Relaxed crystal structures

UVSe3 (Pnma), relaxed in r2SCAN:
{"group": "Pnma", "cell": {"a": 7.319, "b": 9.52, "c": 6.495}, "sites": [["U", "4c", 0.1188, 0.25, 0.4462], ["V", "4a", 0, 0, 0], ["Se", "4c", 0.4622, 0.25, 0.6447], ["Se", "8d", 0.1805, 0.5622, 0.6642]]}

KU2Se6 (Immm), relaxed in r2SCAN:
{"group": "Immm", "cell": {"a": 4.107, "b": 5.538, "c": 21.992}, "sites": [["K", "2d", 0.5, 0, 0.5], ["U", "4i", 0, 0, 0.1789], ["Se", "4j", 0.5, 0, 0.2716], ["Se", "8l", 0, 0.2582, 0.3955]]}

U2Se4S (P42/nmc), relaxed in r2SCAN:
{"group": "P4_2/nmc", "origin": 1, "cell": {"a": 5.431, "c": 10.829}, "sites": [["U", "4d", 0, 0.5, 0.0977], ["S", "2a", 0, 0, 0], ["Se", "8g", 0, 0.2442, 0.3522]]}

UNpSe5 (Pmmn), relaxed in r2SCAN:
{"group": "Pmmn", "origin": 1, "cell": {"a": 5.501, "b": 5.492, "c": 10.881}, "sites": [["U", "2b", 0, 0.5, 0.8518], ["Np", "2b", 0, 0.5, 0.3515], ["Se", "2a", 0, 0, 0.759], ["Se", "4e", 0, 0.2417, 0.1004], ["Se", "4f", 0.2448, 0, 0.3928]]}

YUSe5 (Pmmn), relaxed in r2SCAN:
{"group": "Pmmn", "origin": 1, "cell": {"a": 5.454, "b": 5.482, "c": 10.798}, "sites": [["U", "2b", 0, 0.5, 0.8489], ["Y", "2b", 0, 0.5, 0.3491], ["Se", "2a", 0, 0, 0.7575], ["Se", "4e", 0, 0.2424, 0.1013], ["Se", "4f", 0.2436, 0, 0.3968]]}

USeS (Immm), relaxed in r2SCAN:
{"group": "Immm", "cell": {"a": 3.991, "b": 5.468, "c": 13.059}, "sites": [["U", "4i", 0, 0, 0.144], ["S", "4j", 0.5, 0, 0.2888], ["Se", "4h", 0, 0.2488, 0.5]]}

LuUSe4 (Imm2), relaxed in r2SCAN:
{"group": "Imm2", "cell": {"a": 3.968, "b": 5.581, "c": 13.184}, "sites": [["U", "2a", 0, 0, 0.1334], ["Lu", "2a", 0, 0, 0.8519], ["Se", "2b", 0, 0.5, 0.7889], ["Se", "2b", 0, 0.5, 0.2064], ["Se", "4d", 0, 0.2518, 0.4956]]}

UNpSe5 (P42mc), relaxed in r2SCAN:
{"group": "P4_2mc", "cell": {"a": 5.496, "c": 10.863}, "sites": [["U", "2a", 0, 0, 0.102], ["Np", "2b", 0.5, 0.5, 0.3989], ["Se", "2c", 0, 0.5, 0.0101], ["Se", "4d", 0.2537, 0, 0.8535], ["Se", "4e", 0.2391, 0.5, 0.6465]]}
